Relaxed structures: P21/m Ta2Se3(10-1) on Imma BaPbO3(121)

3 cells of Ta2Se3(10-1) on 2 of BaPbO3(121), with [010] along [3-1-1]; the film is strained by +2.1% and +0.1% in the plane and −0.6% along its normal. The learned potential PET-MAD placed the film on the substrate, for up to three pairs of terminations. DFT then relaxed up to 6 Å on each side of the interface, with the rest of the substrate held and the rest of the film rigid, and the same atoms of each slab alone.

The interface (32 Ba, 96 O, 32 Pb, 36 Se and 24 Ta atoms), relaxed in r2SCAN+rVV10:
220
Lattice="5.96 8.5829 0 -6.1249 8.5829 0 0 0 48" pbc="T T F"
O -1.054 4.106 6.521
O -4.792 8.463 6.547
O 1.25 8.463 6.547
O -1.137 12.689 6.521
Ba 0.107 1.928 7.601
O -3.151 6.211 7.632
Ba 0.142 6.202 7.554
O 2.891 6.211 7.632
Ba 0.025 10.511 7.601
Ba 0.06 14.785 7.554
Pb -2.724 4.101 7.696
Pb -3.107 8.374 7.698
Pb 2.936 8.374 7.698
Pb -2.807 12.684 7.696
O -2.745 10.503 7.855
O 3.298 10.503 7.855
O 1.443 4.022 8.751
O -1.236 8.169 8.766
O 4.807 8.169 8.766
O 1.36 12.605 8.751
O -1.614 4.34 9.507
O -4.187 8.425 9.542
O 1.856 8.425 9.542
O -1.697 12.923 9.507
O -0.071 1.967 10.392
O -0.153 10.55 10.392
Pb 0.14 4.105 10.658
Ba -2.936 6.284 10.7
Ba 3.106 6.284 10.7
Pb -5.985 8.414 10.655
Pb 0.057 8.414 10.655
Ba -2.945 10.544 10.675
Ba 3.097 10.544 10.675
Pb 0.058 12.688 10.658
O 0.306 6.261 10.798
O 0.224 14.843 10.798
O 1.823 3.846 11.978
O -1.664 8.423 11.958
O 4.379 8.423 11.958
O 1.741 12.429 11.978
O -1.185 4.135 12.4
O -4.672 8.712 12.38
O 1.371 8.712 12.38
O -1.267 12.718 12.4
O -3.167 6.291 13.469
O 2.875 6.291 13.469
Ba 0.1 2.021 13.703
Pb -2.928 4.148 13.689
Ba 0.087 6.274 13.676
Pb -2.969 8.439 13.689
Pb 3.074 8.439 13.689
Ba 0.018 10.604 13.703
Pb -3.01 12.73 13.689
Ba 0.004 14.857 13.676
O -2.771 10.587 13.91
O 3.272 10.587 13.91
O 1.372 4.16 14.979
O -1.266 8.166 14.999
O 4.776 8.166 14.999
O 1.289 12.743 14.979
O -1.636 4.449 15.401
O -4.274 8.456 15.421
O 1.768 8.456 15.421
O -1.719 13.032 15.401
O -0.132 2.029 16.49
O -0.214 10.611 16.49
Pb 0.067 4.176 16.71
Ba -2.989 6.341 16.724
Ba 3.054 6.341 16.724
Pb -6.017 8.468 16.71
Pb 0.025 8.468 16.71
Ba -3.003 10.594 16.697
Ba 3.04 10.594 16.697
Pb -0.016 12.759 16.71
O 0.265 6.324 16.931
O 0.182 14.907 16.931
O 1.769 3.903 18.02
O -1.718 8.48 18
O 4.325 8.48 18
O 1.687 12.486 18.02
O -1.239 4.193 18.442
O -4.726 8.77 18.422
O 1.317 8.77 18.422
O -1.321 12.776 18.442
O -3.221 6.349 19.511
O 2.821 6.349 19.511
Ba 0.047 2.079 19.745
Pb -2.982 4.205 19.731
Ba 0.033 6.332 19.718
Pb -3.023 8.497 19.731
Pb 3.02 8.497 19.731
Ba -0.036 10.662 19.745
Pb -3.064 12.788 19.731
Ba -0.05 14.915 19.718
O -2.825 10.644 19.952
O 3.218 10.644 19.952
O 1.318 4.217 21.021
O -1.32 8.224 21.041
O 4.722 8.224 21.041
O 1.236 12.8 21.021
O -1.69 4.507 21.443
O -1.772 13.09 21.443
O -4.328 8.513 21.462
O 1.714 8.513 21.462
O -0.185 2.086 22.532
O -0.268 10.669 22.532
Ba -3.057 10.652 22.739
Ba 2.986 10.652 22.739
Pb 0.013 4.234 22.752
Ba -3.043 6.399 22.766
Ba 3 6.399 22.766
Pb -6.071 8.525 22.752
Pb -0.029 8.525 22.752
Pb -0.07 12.817 22.752
O 0.211 6.382 22.973
O 0.128 14.965 22.973
O -1.771 8.538 24.042
O 4.271 8.538 24.042
O 1.715 3.961 24.062
O 1.633 12.544 24.062
O -1.293 4.25 24.483
O -4.779 8.827 24.464
O 1.263 8.827 24.464
O -1.375 12.833 24.483
Ba -0.02 2.121 25.674
O -3.287 6.413 25.702
Ba -0.025 6.353 25.708
O 2.733 6.385 25.709
Pb -3.075 8.596 25.749
Pb 2.962 8.568 25.744
Ba -0.048 10.763 25.784
Pb -3.096 12.803 25.756
Pb 2.917 12.834 25.754
Ba -0.119 14.97 25.754
O -2.717 10.696 25.92
O 3.148 10.701 25.975
O -1.391 8.247 27.119
O 4.635 8.392 27.058
O 1.425 4.002 27.229
O 1.342 12.686 27.283
O -1.69 4.385 27.46
O -4.288 8.894 27.518
O -1.741 13.013 27.461
O 1.771 8.624 27.61
Ba 3.028 6.427 28.526
Ba -3.06 6.476 28.535
O 0.313 15.136 28.479
Ba -2.867 10.791 28.695
Ba 2.712 10.878 28.662
Pb 0.023 0.037 28.8
O 0.315 6.397 28.802
Pb -0.064 8.442 28.754
O -0.134 10.495 28.781
Pb -0.016 4.227 28.863
Pb -0.084 13.05 28.995
O -1.787 8.186 30.323
O 2.553 13.109 30.341
O 2.893 4.52 30.499
O 1.237 1.962 30.573
O 4.597 7.258 30.594
Se 1.943 7.336 31.884
Se 0.631 10.493 31.894
Se 4.247 10.073 31.966
Se 0.046 4.537 32.053
Se -1.542 7.821 32.108
Se 2.576 13.29 32.095
Ta 0.928 2.138 32.3
Ta 2.725 4.739 32.258
Ta 4.536 7.327 32.373
Se -4.997 8.022 32.68
Se -0.801 13.541 32.701
Se -2.728 10.868 32.796
Ta 2.13 9.382 33.65
Ta -1.871 3.529 33.698
Ta 0.138 6.698 33.655
Ta -2.936 6.544 33.751
Ta -0.737 9.49 33.818
Ta 1.157 12.084 33.83
Se 0.288 2.158 35.028
Se 2.089 5.255 35.013
Se 4.022 8.005 35.014
Ta -5.611 8.089 35.188
Ta -3.336 11.499 35.221
Ta -1.471 14.099 35.161
Se -1.288 5.399 35.358
Se 0.727 8.298 35.504
Se 2.759 11.037 35.515
Se -2.971 8.746 35.621
Se -0.796 11.517 35.71
Se 1.158 14.293 35.673
Se -5.543 8.435 37.959
Se -3.556 11.296 37.959
Se -1.569 14.157 37.959
Se -0.971 3.099 38.068
Se 1.016 5.96 38.068
Se 3.002 8.821 38.068
Se -2.355 6.206 38.244
Se -0.368 9.067 38.244
Se 1.619 11.928 38.244
Ta -2.921 8.721 38.577
Ta -0.934 11.582 38.577
Ta 1.053 14.443 38.577
Ta 0.584 1.985 39.722
Ta 2.571 4.846 39.722
Ta 4.558 7.707 39.722
Ta -0.446 4.86 39.831
Ta 1.541 7.721 39.831
Ta 3.527 10.582 39.831
Ta -3.076 6.698 40.588
Ta -1.09 9.559 40.588
Ta 0.897 12.42 40.588
Se -3.572 9.168 41.116
Se -1.585 12.029 41.116
Se 0.401 14.89 41.116
Se -2.551 4.208 41.392
Se -0.564 7.069 41.392
Se 1.422 9.93 41.392
Se 1.097 3.746 41.522
Se 3.083 6.607 41.522
Se 5.07 9.468 41.522

The strained slab of P21/m Ta2Se3(10-1) alone (36 Se and 24 Ta atoms), relaxed in r2SCAN+rVV10:
60
Lattice="5.96 8.5829 0 -6.1249 8.5829 0 0 0 23.04" pbc="T T F"
Se -1.229 7.513 6.703
Se 2.349 7.08 6.839
Se 4.329 9.91 6.798
Se 0.636 10.306 6.776
Se 0.317 4.225 6.877
Se -3.302 4.739 6.95
Se -4.743 7.866 7.203
Se -2.788 10.702 7.218
Se -0.797 13.523 7.212
Ta 0.855 1.758 7.716
Ta 2.819 4.595 7.709
Ta 4.853 7.421 7.71
Ta -1.836 3.344 8.443
Ta 2.318 9.362 8.421
Ta 0.274 6.51 8.482
Ta 1.116 12.043 8.54
Ta -2.711 6.77 8.629
Ta -0.97 9.198 8.627
Ta -5.429 8.312 9.72
Ta -3.483 11.178 9.718
Ta -1.449 14.036 9.716
Se 0.123 2.215 10.091
Se 2.147 5.104 10.085
Se -1.272 5.307 10.106
Se 4.141 7.945 10.078
Se 0.777 8.257 10.216
Se 2.672 11.041 10.275
Se -0.848 11.475 10.371
Se 1.148 14.354 10.373
Se -2.835 8.644 10.452
Se -5.525 8.397 12.737
Se -3.538 11.258 12.737
Se -1.552 14.119 12.737
Se -0.953 3.061 12.846
Se 1.034 5.922 12.846
Se 3.02 8.783 12.846
Se -2.337 6.167 13.021
Se -0.35 9.028 13.021
Se 1.636 11.889 13.021
Ta -2.903 8.682 13.355
Ta -0.916 11.543 13.355
Ta 1.071 14.404 13.355
Ta 0.602 1.947 14.499
Ta 2.589 4.808 14.499
Ta 4.576 7.669 14.499
Ta -0.428 4.822 14.609
Ta 1.559 7.683 14.609
Ta 3.545 10.544 14.609
Ta -3.059 6.66 15.366
Ta -1.072 9.52 15.366
Ta 0.915 12.381 15.366
Se -3.554 9.13 15.894
Se -1.567 11.991 15.894
Se 0.419 14.851 15.894
Se -2.533 4.17 16.17
Se -0.547 7.031 16.17
Se 1.44 9.892 16.17
Se 1.114 3.708 16.3
Se 3.101 6.569 16.3
Se 5.088 9.43 16.3
